Relaxed structures from a DFT study of an O vacancy in amorphous In-Ga-Zn oxide (In:Ga:Zn = 1:3:6)

They can include metastable forms and reference structures, such as a clean host or a free molecule. Learned potentials proposed many of the starting structures, and made any amorphous part.

A periodic cell (Ga21In7O83Zn42, charge +2), relaxed in r2SCAN:
153
Lattice="12.533 0 0 0 12.533 0 0 0 12.533" pbc="T T T"
Zn 12.198 8.616 0.034
Ga 5.662 9.792 0.174
Ga 12.413 5.485 0.261
O 1.674 5.078 0.378
Zn 2.677 11.133 0.461
In 8.309 4.609 0.574
O 6.229 4.964 0.746
O 3.802 7.496 0.861
O 11.733 10.407 0.855
O 10.785 0.881 1.029
Zn 8.817 1.057 0.984
O 8.354 9.488 1.005
O 11.533 4.089 1.099
O 12.033 7.043 1.266
Zn 4.092 1.373 1.412
O 1.948 9.676 1.536
O 8.338 2.828 1.616
Zn 2.691 6.094 1.594
O 6.896 0.319 1.677
Zn 9.976 10.264 1.651
O 2.958 12.506 1.806
O 5.171 10.08 1.907
O 8.802 5.862 2.208
Zn 10.375 6.866 2.242
Zn 5.397 4.311 2.282
Zn 0.365 10.311 2.437
Zn 6.909 2.078 2.639
In 3.502 8.87 2.598
O 4.922 2.463 2.711
Zn 7.893 8.82 2.704
Ga 11.175 0.62 2.853
Zn 6.018 11.522 2.88
O 0.231 12.239 2.946
Zn 11.865 3.945 3.011
O 3.886 5.232 2.975
O 9.967 8.662 3.044
O 9.827 11.837 2.954
Zn 0.248 7.307 3.149
O 2.042 6.91 3.318
Ga 2.021 12.414 3.368
O 10.924 2.215 3.731
O 11.475 5.859 3.652
O 1.078 3.995 3.914
O 6.495 4.957 3.918
Ga 8.091 5.885 3.913
O 7.361 10.425 3.908
O 7.301 7.56 3.983
O 0.031 9.14 3.951
Zn 5.202 6.416 4.085
Ga 2.404 5.229 4.157
O 4.482 8.194 4.242
O 5.105 0.152 4.294
O 2.407 1.423 4.272
Ga 4.183 1.803 4.329
O 2.528 10.884 4.301
Ga 8.887 11.311 4.438
O 7.381 2.236 4.5
Ga 10.832 8.96 4.625
Zn 9.295 2.089 4.741
Zn 1.064 2.575 5.174
In 6.358 8.922 5.334
Zn 6.593 0.612 5.417
Zn 6.414 3.657 5.372
O 9.207 5.395 5.388
Ga 11.062 5.849 5.432
Zn 1.345 9.76 5.357
O 10.052 10.363 5.523
O 8.534 0.166 5.581
O 4.635 2.98 5.634
Zn 3.879 11.497 5.566
O 3.179 5.431 5.8
O 11.126 7.64 5.874
Zn 3.572 7.388 5.998
O 5.25 10.41 6.206
O 12.505 1.297 6.256
O 5.539 7.135 6.276
O 2.093 8.393 6.489
O 11.797 4.652 6.55
O 9.444 2.69 6.662
O 3.412 0.313 6.876
O 7.8 9.363 6.885
O 0.233 10.453 6.869
O 1.912 3.229 6.99
Ga 3.671 3.886 6.981
Ga 8.9 4.443 7.025
O 7.063 4.494 6.984
Zn 11.391 2.737 7.097
Ga 12.226 12.189 7.156
Zn 11.777 8.648 7.349
Ga 9.368 10.533 7.337
O 6.366 0.647 7.361
Zn 1.901 1.323 7.435
Ga 6.046 5.941 7.508
In 8.513 0.875 7.626
Zn 6.409 10.823 7.618
O 10.466 12.155 7.72
Zn 0.739 4.608 7.888
Ga 4.671 0.882 8.09
O 4.534 5.143 8.176
Zn 1.775 9.065 8.173
O 10.118 9.144 8.29
O 4.269 2.62 8.438
Zn 8.335 8.219 8.368
O 8.117 11.463 8.5
O 0.689 0.369 8.664
O 9.398 5.055 8.716
O 12.025 3.323 8.868
O 7.034 6.698 8.902
O 0.073 8.311 9.043
O 1.598 5.812 9.125
O 9.309 1.626 9.342
O 5.602 10.024 9.252
Zn 3.438 6.03 9.545
O 2.425 10.154 9.506
O 4.25 0 9.698
Zn 10.692 0.289 9.691
Zn 5.156 3.689 9.732
Zn 0.488 2.06 9.92
Ga 7.984 5.378 9.888
Zn 1.058 11.417 9.899
Zn 10.818 4.358 9.986
Zn 6.011 8.254 10.016
Zn 11.029 9.403 10.003
Ga 4.093 10.72 9.982
O 7.089 3.742 10.102
O 7.955 8.947 10.119
Ga 0.494 6.887 10.155
Zn 7.393 10.798 10.16
O 11.623 11.224 10.406
O 4.268 7.477 10.475
Ga 8.358 2.468 10.637
O 2.105 2.456 10.782
Zn 3.184 0.946 11.038
O 4.206 4.795 11.039
O 11.922 5.63 11.002
O 11.652 1.379 11.132
O 9.578 3.594 11.492
O 10.57 8.422 11.545
Zn 2.507 4.057 11.58
O 8.27 6.089 11.55
O 1.155 7.862 11.57
O 7.901 1.092 11.741
Zn 2.951 8.397 11.747
O 1.628 12.139 11.687
O 3.978 10.14 11.808
O 6.537 11.17 11.818
In 8.562 8.158 11.94
O 6.333 8.167 12.145
O 4.761 1.242 12.205
In 5.175 6.363 12.203
In 12.111 12.189 12.29
Ga 6.345 0.361 12.389
Zn 11.039 2.626 12.51

A periodic cell (Ga21In7O83Zn42, charge +2), relaxed in HSE06:
153
Lattice="12.533 0 0 0 12.533 0 0 0 12.533" pbc="T T T"
Zn 12.176 8.6 0.036
Ga 5.665 9.789 0.16
O 1.636 5.066 0.332
Ga 12.382 5.478 0.251
Zn 2.695 11.131 0.496
In 8.298 4.618 0.579
O 6.227 4.975 0.722
O 3.792 7.46 0.832
O 11.765 10.406 0.863
O 10.766 0.859 1.021
Zn 8.801 1.053 0.959
O 8.374 9.468 0.995
O 11.525 4.081 1.097
O 12.008 7.026 1.261
Zn 4.1 1.392 1.415
Zn 2.656 6.065 1.549
O 8.323 2.827 1.578
O 2.006 9.676 1.595
Zn 10 10.25 1.644
O 6.894 0.31 1.663
O 2.991 12.512 1.831
O 5.189 10.048 1.898
O 8.78 5.839 2.231
Zn 5.403 4.34 2.272
Zn 10.354 6.846 2.262
Zn 0.403 10.32 2.449
Zn 6.926 2.064 2.633
In 3.562 8.785 2.561
O 4.957 2.473 2.702
Zn 7.926 8.84 2.714
Ga 11.176 0.607 2.838
O 3.805 5.138 2.896
Zn 6.019 11.509 2.873
O 0.251 12.266 2.906
Zn 11.832 3.939 3.011
O 10.006 8.666 3.023
O 9.853 11.816 2.966
Zn 0.235 7.319 3.141
O 2.023 6.884 3.276
Ga 2.028 12.445 3.375
O 10.918 2.192 3.722
O 11.467 5.864 3.662
O 1.028 4.003 3.947
O 6.451 4.993 3.941
Ga 8.053 5.907 3.93
O 7.37 10.441 3.902
O 0.027 9.145 3.957
Ga 2.364 5.215 4.111
O 7.441 7.617 4.06
O 2.432 1.469 4.245
O 4.502 8.114 4.221
O 5.12 0.165 4.289
Ga 4.21 1.815 4.309
Zn 4.977 6.225 4.268
O 2.479 10.965 4.377
Ga 8.893 11.312 4.44
O 7.403 2.234 4.491
Ga 10.828 8.959 4.62
Zn 9.311 2.072 4.767
Zn 1.081 2.568 5.178
In 6.361 8.89 5.315
Zn 6.604 0.619 5.421
Zn 6.448 3.65 5.366
O 9.197 5.374 5.388
Ga 11.041 5.846 5.434
Zn 1.322 9.784 5.367
O 10.044 10.353 5.525
O 8.546 0.166 5.585
O 4.67 2.964 5.633
O 3.35 5.46 5.649
Zn 3.894 11.523 5.577
O 11.113 7.637 5.864
Zn 3.573 7.471 6.034
O 5.259 10.392 6.162
O 12.528 1.308 6.286
O 5.52 7.189 6.35
O 2.065 8.409 6.503
O 11.784 4.669 6.567
O 9.441 2.689 6.681
O 3.425 0.336 6.894
O 7.795 9.359 6.882
O 0.223 10.459 6.902
O 1.95 3.275 6.974
Ga 3.72 3.869 6.97
Ga 8.894 4.442 7.029
O 7.061 4.519 6.976
Zn 11.389 2.751 7.108
Ga 12.231 12.198 7.184
Ga 9.364 10.531 7.332
O 6.38 0.66 7.361
Zn 1.913 1.349 7.441
Zn 11.748 8.631 7.352
Ga 6.045 5.953 7.524
In 8.513 0.861 7.631
Zn 6.407 10.77 7.597
O 10.468 12.158 7.725
Zn 0.736 4.606 7.901
Ga 4.693 0.888 8.097
O 4.519 5.15 8.149
Zn 1.72 9.117 8.176
O 10.108 9.15 8.293
O 4.304 2.627 8.433
Zn 8.329 8.225 8.368
O 8.112 11.457 8.482
O 0.704 0.381 8.672
O 9.388 5.056 8.716
O 12.032 3.326 8.879
O 7.034 6.69 8.92
O 0.057 8.305 9.04
O 1.591 5.82 9.135
O 5.593 10.027 9.247
O 9.291 1.608 9.345
Zn 3.437 6.022 9.536
O 2.429 10.183 9.499
O 4.265 0.005 9.7
Zn 10.685 0.286 9.704
Zn 5.163 3.689 9.745
Zn 0.479 2.053 9.939
Ga 7.991 5.379 9.9
Zn 1.067 11.442 9.926
Zn 10.812 4.37 9.98
Zn 6.003 8.258 10.012
Zn 11.03 9.411 9.999
Ga 4.093 10.73 9.983
O 7.095 3.747 10.103
O 7.946 8.948 10.119
Zn 7.383 10.796 10.146
Ga 0.49 6.896 10.159
O 11.628 11.23 10.42
O 4.267 7.468 10.469
Ga 8.355 2.469 10.634
O 2.116 2.447 10.759
Zn 3.19 0.941 11.046
O 4.203 4.799 11.031
O 11.903 5.651 10.995
O 11.653 1.367 11.148
O 9.571 3.593 11.485
O 10.554 8.441 11.541
Zn 2.501 4.053 11.555
O 8.295 6.09 11.557
O 1.148 7.884 11.56
O 7.885 1.089 11.722
Zn 2.953 8.396 11.726
O 1.629 12.136 11.723
O 3.98 10.141 11.804
O 6.53 11.17 11.81
In 8.559 8.161 11.927
O 6.325 8.161 12.134
O 4.763 1.241 12.209
In 5.174 6.363 12.188
In 12.114 12.182 12.298
Ga 6.34 0.358 12.381
Zn 11.015 2.617 12.518

A periodic cell (Ga21In7O83Zn42, charge +2), relaxed in r2SCAN:
153
Lattice="12.533 0 0 0 12.533 0 0 0 12.533" pbc="T T T"
Zn 10.961 2.585 0.12
Zn 12.156 8.675 0.066
Zn 7.528 12.441 0.081
Ga 12.47 5.525 0.159
Ga 5.704 9.688 0.221
O 1.734 5.205 0.324
Zn 9.745 10.328 0.335
Zn 2.672 10.994 0.53
In 8.194 4.681 0.578
O 6.18 4.928 0.858
O 3.78 7.528 0.949
O 11.599 10.42 0.923
O 11.514 4.216 1.038
O 8.201 9.382 0.96
O 12.015 7.053 1.204
O 11.456 1.074 1.267
Zn 4.74 0.981 1.425
Zn 2.682 6.115 1.644
O 1.844 9.653 1.65
O 2.971 0.056 1.743
O 6.604 0.27 1.728
O 5.113 9.997 1.936
Zn 10.43 6.613 2.244
O 8.87 5.55 2.318
Zn 5.429 4.213 2.473
Zn 0.219 10.378 2.455
In 3.433 8.908 2.734
O 5.016 2.395 2.785
Zn 8.13 8.828 2.751
Zn 12.133 4.059 2.881
Zn 6.01 11.335 2.942
Ga 11.484 0.761 3.027
O 3.965 5.348 3.026
Zn 0.267 7.421 3.031
Zn 6.899 1.475 3.144
O 9.953 8.284 3.142
O 2.07 7.041 3.343
O 0.34 12.124 3.347
Ga 2.191 12.328 3.401
O 9.812 0.288 3.677
O 11.671 5.865 3.67
O 11.505 2.43 3.915
O 1.306 4.006 3.885
O 7.293 7.514 3.942
O 7.542 10.439 3.865
Ga 8.106 5.827 3.986
O 12.523 9.152 3.977
O 6.5 4.93 4.073
Zn 5.322 6.508 4.064
O 5.386 0.27 4.241
Ga 2.455 5.368 4.154
O 4.569 8.281 4.327
O 2.703 10.787 4.302
O 2.479 1.321 4.393
Ga 4.242 1.774 4.385
O 7.821 2.428 4.396
Ga 8.99 11.441 4.5
Ga 10.785 8.858 4.619
Zn 9.664 2.113 4.671
Zn 0.875 2.406 4.881
In 6.467 8.934 5.327
Zn 1.204 9.916 5.299
Zn 6.568 3.436 5.432
O 9.316 5.398 5.392
Ga 11.177 5.847 5.428
O 10.103 10.322 5.474
O 4.662 3.068 5.642
Zn 6.342 12.346 5.82
O 3.062 5.72 5.855
O 11.203 7.62 5.931
Zn 3.664 7.632 6.062
Zn 3.607 10.953 6.082
O 8.29 12.142 6.057
O 5.491 10.616 6.214
O 5.593 7.153 6.342
O 0.084 1.276 6.351
O 2.597 9.132 6.534
O 11.875 4.651 6.577
O 9.57 2.634 6.668
Ga 3.64 4.165 6.721
O 7.801 9.301 6.914
O 0.227 10.538 6.946
O 3.467 0.191 7.01
O 7.174 4.449 7.002
Ga 9.01 4.395 6.971
Zn 11.501 2.722 7.107
O 2.139 3.258 7.171
O 6.346 1.149 7.252
Zn 11.632 8.814 7.335
Ga 9.205 10.716 7.272
Zn 1.946 1.332 7.362
Ga 12.174 12.261 7.399
Ga 6.138 5.895 7.486
In 8.41 0.987 7.701
Zn 0.87 4.597 7.845
O 10.387 12.242 7.849
Zn 6.403 10.427 7.965
Ga 4.779 0.795 8.127
O 4.616 4.98 8.144
Zn 1.632 9.382 8.161
O 10.039 9.332 8.3
Zn 8.381 8.244 8.411
O 7.935 11.487 8.604
O 9.521 5.089 8.651
O 0.79 0.467 8.753
O 12.176 3.312 8.851
O 7.089 6.668 8.902
O 1.628 5.936 9.012
O 0.046 8.409 8.974
O 5.158 9.467 8.989
O 4.525 2.137 9.377
O 9.087 1.698 9.488
Zn 11.115 4.636 9.643
Zn 3.437 5.937 9.556
O 2.383 10.322 9.579
Zn 5.287 3.816 9.711
O 4.832 12.173 9.656
Ga 8.122 5.416 9.828
Zn 10.25 0.164 10.007
Zn 11.035 9.502 9.977
Ga 4.123 10.512 10.048
Zn 0.322 1.967 10.058
Ga 0.572 7.02 10.072
Zn 5.952 8.124 10.073
O 7.848 8.922 10.13
Zn 1.075 11.569 10.072
O 7.147 3.923 10.173
Zn 7.846 10.876 10.441
O 11.673 11.257 10.374
O 4.181 7.338 10.586
Ga 5.083 1.062 10.836
Ga 8.089 2.425 10.806
O 11.928 5.794 10.907
O 11.351 1.388 11.143
O 4.163 4.708 11.055
O 6.804 1.294 11.385
O 1.382 2.543 11.54
O 8.606 5.999 11.507
O 1.09 7.978 11.539
O 10.411 8.746 11.635
Zn 2.593 3.9 11.678
O 9.191 11.822 11.714
Zn 2.91 8.327 11.84
O 6.447 11.02 11.778
In 8.443 8.031 11.909
O 3.954 10.027 11.873
O 1.402 12.014 11.972
O 6.284 7.976 12.164
O 4.086 1.488 12.258
O 9.036 3.033 12.274
In 5.026 6.27 12.303
In 11.85 12.212 12.323
Zn 2.207 1.148 12.514

A periodic cell (Ga21In7O83Zn42, charge +2), relaxed in HSE06:
153
Lattice="12.533 0 0 0 12.533 0 0 0 12.533" pbc="T T T"
Zn 10.92 2.569 0.143
Zn 12.141 8.655 0.062
Zn 7.523 12.435 0.076
Ga 12.459 5.518 0.161
Ga 5.682 9.683 0.21
O 1.72 5.207 0.326
Zn 9.76 10.315 0.319
Zn 2.674 11.001 0.544
In 8.179 4.702 0.57
O 6.173 4.937 0.839
O 3.781 7.513 0.936
O 11.613 10.414 0.913
O 11.523 4.203 1.039
O 8.24 9.344 0.96
O 12.013 7.041 1.21
O 11.373 1.034 1.267
Zn 4.747 0.986 1.435
Zn 2.678 6.112 1.642
O 6.611 0.262 1.731
O 1.872 9.659 1.676
O 2.99 0.052 1.755
O 5.12 9.984 1.931
O 8.859 5.555 2.306
Zn 10.434 6.601 2.261
Zn 5.424 4.225 2.46
Zn 0.23 10.377 2.453
In 3.454 8.883 2.712
O 5.026 2.404 2.785
Zn 8.143 8.827 2.759
Zn 12.134 4.053 2.888
Zn 6.024 11.327 2.933
Ga 11.47 0.75 3.024
O 3.962 5.348 3.024
Zn 0.264 7.416 3.046
Zn 6.894 1.478 3.144
O 9.95 8.257 3.174
O 2.066 7.026 3.336
O 0.35 12.141 3.309
Ga 2.199 12.333 3.404
O 9.82 0.271 3.706
O 11.673 5.858 3.683
O 11.509 2.413 3.906
O 1.311 4.002 3.882
O 7.549 10.436 3.868
Ga 8.108 5.835 3.979
O 7.291 7.516 3.951
O 12.517 9.156 3.978
O 6.507 4.939 4.053
Ga 2.457 5.36 4.149
Zn 5.322 6.504 4.076
O 5.402 0.283 4.24
O 4.563 8.28 4.316
O 2.688 10.814 4.331
O 2.494 1.328 4.384
Ga 4.252 1.781 4.38
O 7.831 2.444 4.377
Ga 8.988 11.431 4.518
Ga 10.79 8.853 4.631
Zn 9.662 2.097 4.681
Zn 0.875 2.388 4.862
In 6.466 8.927 5.328
Zn 1.202 9.925 5.303
Zn 6.575 3.451 5.41
O 9.314 5.406 5.392
Ga 11.173 5.849 5.436
O 10.097 10.309 5.483
O 4.671 3.071 5.637
O 3.068 5.711 5.842
Zn 6.342 12.346 5.823
O 11.219 7.619 5.935
Zn 3.651 7.635 6.047
Zn 3.611 10.958 6.09
O 8.292 12.139 6.066
O 5.497 10.609 6.199
O 5.586 7.153 6.328
O 0.086 1.28 6.359
O 2.591 9.131 6.538
O 11.872 4.66 6.584
O 9.565 2.635 6.677
Ga 3.647 4.164 6.715
O 7.798 9.295 6.907
O 3.474 0.196 7.031
Ga 9.006 4.395 6.965
O 7.174 4.466 6.982
O 0.219 10.545 6.95
Zn 11.499 2.73 7.112
O 2.159 3.262 7.19
O 6.356 1.123 7.273
Zn 11.627 8.817 7.342
Ga 9.205 10.716 7.281
Zn 1.946 1.333 7.374
Ga 12.17 12.266 7.406
Ga 6.137 5.901 7.474
In 8.412 0.971 7.715
Zn 0.878 4.592 7.847
O 10.385 12.241 7.852
Zn 6.406 10.417 7.95
Ga 4.787 0.794 8.141
O 4.619 4.988 8.132
Zn 1.628 9.393 8.165
O 10.037 9.333 8.301
Zn 8.383 8.245 8.405
O 9.506 5.095 8.646
O 7.937 11.476 8.602
O 0.778 0.472 8.756
O 12.168 3.327 8.855
O 7.083 6.667 8.89
O 1.624 5.937 9.024
O 0.049 8.404 8.972
O 5.161 9.489 9
O 4.549 2.138 9.383
O 9.071 1.688 9.495
Zn 3.44 5.943 9.544
Zn 11.105 4.656 9.632
O 2.385 10.345 9.571
Zn 5.28 3.828 9.708
O 4.827 12.184 9.673
Ga 8.109 5.42 9.82
Zn 10.243 0.165 10.033
Zn 11.043 9.507 9.973
Ga 4.117 10.526 10.05
Zn 0.305 1.981 10.063
Ga 0.569 7.021 10.075
Zn 5.95 8.132 10.066
O 7.846 8.911 10.125
Zn 1.073 11.582 10.081
O 7.147 3.924 10.157
Zn 7.838 10.864 10.441
O 11.676 11.259 10.393
O 4.185 7.34 10.58
Ga 5.094 1.071 10.842
Ga 8.081 2.434 10.803
O 11.925 5.797 10.909
O 4.163 4.726 11.051
O 11.354 1.385 11.161
O 6.81 1.298 11.39
O 1.418 2.537 11.509
O 8.578 6.009 11.499
O 1.089 7.983 11.532
O 10.407 8.733 11.619
Zn 2.584 3.925 11.679
O 9.183 11.804 11.707
Zn 2.912 8.322 11.827
O 6.449 11.006 11.786
In 8.439 8.035 11.897
O 3.944 10.031 11.87
O 1.401 12.021 11.987
O 6.279 7.982 12.158
O 4.104 1.482 12.264
O 9.014 3.062 12.27
In 5.031 6.28 12.288
In 11.86 12.211 12.329
Zn 2.229 1.149 12.49

A periodic cell (Ga21In7O83Zn42), relaxed in r2SCAN:
153
Lattice="12.533 0 0 0 12.533 0 0 0 12.533" pbc="T T T"
Zn 10.591 2.511 0.138
Zn 12.211 8.672 0.088
Ga 12.303 5.492 0.209
Ga 5.7 9.814 0.19
Zn 8.144 0.614 0.269
O 1.571 5.143 0.363
Zn 9.82 10.321 0.375
In 8.261 4.431 0.463
Zn 2.727 11.109 0.568
O 6.225 4.91 0.735
O 3.742 7.495 0.877
O 8.176 9.478 0.93
O 11.69 10.443 0.912
O 11.341 4.163 1.039
O 11.353 1.076 1.227
O 8.534 2.46 1.151
O 11.997 7.063 1.233
Zn 4.807 0.966 1.494
Zn 2.637 6.081 1.589
O 1.897 9.684 1.606
O 6.742 0.298 1.667
O 3.162 12.505 1.848
O 5.178 10.046 1.927
O 8.793 5.673 2.163
Zn 10.363 6.713 2.23
Zn 5.458 4.235 2.339
Zn 0.277 10.368 2.485
In 3.48 8.868 2.649
Zn 7.363 1.876 2.656
Zn 8.101 8.932 2.744
O 5.16 2.405 2.754
Zn 12.032 4.054 2.883
O 3.976 5.32 2.922
Zn 6.095 11.464 2.904
Ga 11.474 0.835 3.014
Zn 0.272 7.37 3.093
O 9.95 8.423 3.107
O 0.354 12.195 3.207
O 2.085 6.985 3.311
Ga 2.188 12.388 3.392
O 11.581 5.891 3.644
O 9.82 0.291 3.662
O 1.26 4.037 3.787
O 11.437 2.464 3.936
Ga 8.101 5.888 3.874
O 7.293 7.581 3.924
O 7.564 10.521 3.904
O 6.525 4.939 3.971
O 0.02 9.148 3.983
Ga 2.514 5.29 4.133
Zn 5.304 6.484 4.059
O 5.146 0.117 4.329
O 2.505 1.397 4.346
Ga 4.3 1.805 4.296
O 4.544 8.267 4.289
O 2.631 10.827 4.346
O 7.692 2.175 4.484
Ga 10.801 8.92 4.612
Ga 9.013 11.496 4.569
Zn 9.595 2.097 4.706
Zn 0.989 2.559 5.012
Zn 6.558 3.463 5.333
O 9.262 5.419 5.33
In 6.446 8.98 5.342
Ga 11.113 5.873 5.411
Zn 1.307 9.81 5.372
O 10.145 10.376 5.518
O 4.694 3 5.627
Zn 3.893 11.479 5.65
Zn 6.5 0.026 5.707
O 3.242 5.506 5.788
O 11.125 7.648 5.915
Zn 3.628 7.463 6.021
O 5.571 10.714 6.171
O 8.401 12.238 6.166
O 0.012 1.249 6.334
O 5.595 7.223 6.311
O 11.851 4.671 6.517
O 2.19 8.525 6.52
O 9.524 2.693 6.652
O 1.906 3.265 6.882
Ga 3.672 3.908 6.91
O 7.105 4.513 6.907
O 7.814 9.379 6.94
O 3.383 0.193 7.04
Zn 11.451 2.749 7.042
Ga 8.943 4.451 6.951
O 0.239 10.497 6.974
Zn 11.642 8.793 7.341
Ga 9.228 10.755 7.332
O 6.333 0.988 7.377
Zn 1.905 1.373 7.4
Ga 12.204 12.231 7.366
Ga 6.093 5.946 7.465
In 8.402 1.079 7.931
Zn 0.751 4.581 7.879
Zn 6.443 10.627 7.911
O 10.45 12.233 8.009
Ga 4.67 0.937 8.106
O 4.563 5.142 8.132
Zn 1.659 9.197 8.165
O 10.059 9.345 8.339
Zn 8.36 8.305 8.445
O 4.068 2.618 8.495
O 9.406 5.111 8.641
O 8.014 11.521 8.722
O 0.772 0.429 8.754
O 11.978 3.351 8.842
O 7.045 6.758 8.879
O 12.525 8.273 8.999
O 5.259 9.658 9.016
O 1.591 5.754 9.174
Zn 3.449 6.032 9.494
O 2.377 10.225 9.529
Zn 5.081 3.711 9.682
O 4.646 12.408 9.704
Ga 7.989 5.418 9.808
Zn 0.182 1.972 9.95
O 6.967 3.905 9.982
Zn 10.767 4.357 9.97
Zn 11.071 9.35 10.025
Ga 4.082 10.611 9.975
Zn 1.093 11.501 10.013
Zn 10.397 12.416 10.018
Ga 0.485 6.891 10.126
Zn 5.966 8.223 10.05
Ga 8.205 2.466 10.155
O 7.889 8.976 10.204
O 4.202 7.415 10.537
O 11.793 11.075 10.511
Zn 7.97 10.902 10.575
O 1.654 2.534 11.006
O 4.109 4.755 11.033
O 11.814 5.719 10.956
O 11.287 1.282 11.074
Ga 5.684 0.325 11.194
O 7.21 1.303 11.188
O 9.436 3.464 11.221
Zn 2.369 4.149 11.493
O 8.358 6 11.516
O 1.095 7.93 11.523
Zn 2.662 1.172 11.727
O 10.403 8.695 11.718
O 6.381 11.205 11.693
Zn 2.915 8.383 11.78
O 3.95 10.119 11.827
O 9.289 11.855 11.765
O 1.56 12.131 11.871
In 8.41 8.003 11.98
O 4.468 1.245 12.169
In 5.078 6.294 12.245
O 6.236 8.105 12.153
In 12.031 12.259 12.363

A periodic cell (Ga21In7O83Zn42), relaxed in HSE06:
153
Lattice="12.533 0 0 0 12.533 0 0 0 12.533" pbc="T T T"
Zn 10.584 2.516 0.149
Zn 12.192 8.652 0.085
Ga 12.308 5.488 0.208
Ga 5.67 9.81 0.17
Zn 8.128 0.612 0.259
O 1.572 5.145 0.361
Zn 9.828 10.31 0.354
In 8.243 4.442 0.46
Zn 2.724 11.107 0.583
O 6.216 4.921 0.721
O 3.745 7.482 0.865
O 8.212 9.435 0.932
O 11.696 10.435 0.907
O 11.364 4.156 1.04
O 8.52 2.479 1.129
O 11.311 1.048 1.227
O 11.999 7.05 1.236
Zn 4.809 0.98 1.493
Zn 2.636 6.077 1.592
O 1.923 9.684 1.636
O 6.741 0.299 1.669
O 5.175 10.041 1.91
O 3.166 12.514 1.85
O 8.791 5.662 2.162
Zn 10.372 6.689 2.245
Zn 5.451 4.248 2.333
Zn 0.288 10.37 2.484
Zn 7.368 1.879 2.647
In 3.505 8.839 2.625
O 5.166 2.414 2.752
Zn 8.117 8.926 2.753
Zn 12.045 4.045 2.89
O 3.974 5.324 2.921
Zn 6.105 11.454 2.895
Ga 11.471 0.829 3.01
Zn 0.272 7.369 3.105
O 9.949 8.386 3.135
O 0.366 12.208 3.174
O 2.082 6.973 3.307
Ga 2.193 12.4 3.392
O 9.838 0.276 3.688
O 11.592 5.882 3.657
O 1.273 4.036 3.787
O 11.447 2.451 3.928
Ga 8.104 5.892 3.873
O 7.293 7.58 3.937
O 7.573 10.52 3.9
O 6.532 4.946 3.958
O 0.011 9.151 3.982
Ga 2.52 5.289 4.13
Zn 5.305 6.477 4.074
O 5.159 0.123 4.327
O 2.521 1.409 4.335
Ga 4.314 1.806 4.293
O 4.542 8.263 4.276
O 2.61 10.866 4.375
O 7.715 2.202 4.463
Ga 10.803 8.91 4.62
Ga 9.016 11.487 4.579
Zn 9.607 2.09 4.716
Zn 1.008 2.559 5.013
Zn 6.566 3.471 5.317
O 9.263 5.425 5.332
In 6.447 8.968 5.345
Ga 11.112 5.871 5.418
Zn 1.301 9.821 5.374
O 10.135 10.359 5.522
O 4.705 3 5.622
Zn 6.496 0.002 5.717
Zn 3.896 11.491 5.655
O 3.255 5.506 5.776
O 11.141 7.643 5.917
Zn 3.615 7.468 6.009
O 5.57 10.697 6.156
O 8.403 12.23 6.17
O 0.017 1.253 6.349
O 5.59 7.225 6.307
O 11.852 4.675 6.521
O 2.197 8.547 6.523
O 9.527 2.698 6.658
O 1.921 3.268 6.888
Ga 3.686 3.903 6.904
Ga 8.94 4.449 6.948
O 7.109 4.53 6.89
O 7.808 9.375 6.936
O 3.388 0.204 7.046
O 0.225 10.505 6.979
Zn 11.45 2.755 7.059
Zn 11.63 8.794 7.346
Ga 9.225 10.756 7.337
O 6.334 0.961 7.386
Zn 1.901 1.371 7.405
Ga 12.199 12.237 7.377
Ga 6.092 5.95 7.459
In 8.394 1.066 7.938
Zn 0.757 4.581 7.88
Zn 6.441 10.617 7.901
O 10.448 12.232 8.013
Ga 4.673 0.942 8.109
O 4.564 5.147 8.121
Zn 1.641 9.215 8.163
O 10.051 9.347 8.338
Zn 8.356 8.308 8.443
O 4.091 2.624 8.485
O 9.399 5.113 8.636
O 8.014 11.513 8.717
O 0.764 0.433 8.762
O 11.987 3.357 8.854
O 7.044 6.753 8.873
O 12.521 8.274 8.999
O 5.258 9.673 9.028
O 1.588 5.776 9.165
Zn 3.448 6.025 9.488
O 2.375 10.254 9.513
Zn 5.082 3.723 9.684
O 4.644 12.414 9.706
Ga 7.987 5.416 9.805
Zn 0.185 1.979 9.969
O 6.971 3.904 9.967
Zn 10.764 4.367 9.966
Zn 5.96 8.226 10.043
Zn 11.073 9.357 10.018
Ga 4.073 10.624 9.97
Zn 1.086 11.513 10.03
Zn 10.397 12.424 10.027
Ga 0.482 6.896 10.124
Ga 8.202 2.469 10.158
O 7.883 8.971 10.203
O 4.205 7.407 10.534
O 11.787 11.08 10.524
Zn 7.949 10.9 10.572
O 1.665 2.53 11.02
O 4.11 4.763 11.034
O 11.821 5.722 10.958
O 11.292 1.28 11.088
Ga 5.673 0.328 11.195
O 7.2 1.299 11.177
O 9.426 3.474 11.214
Zn 2.378 4.143 11.51
O 8.346 6.005 11.513
O 1.09 7.937 11.514
O 10.397 8.682 11.7
O 6.362 11.206 11.695
Zn 2.644 1.166 11.772
Zn 2.914 8.371 11.768
O 3.933 10.12 11.817
O 9.274 11.845 11.759
O 1.542 12.13 11.897
In 8.405 8.003 11.966
O 6.229 8.111 12.145
O 4.462 1.245 12.17
In 5.08 6.301 12.233
In 12.021 12.255 12.372
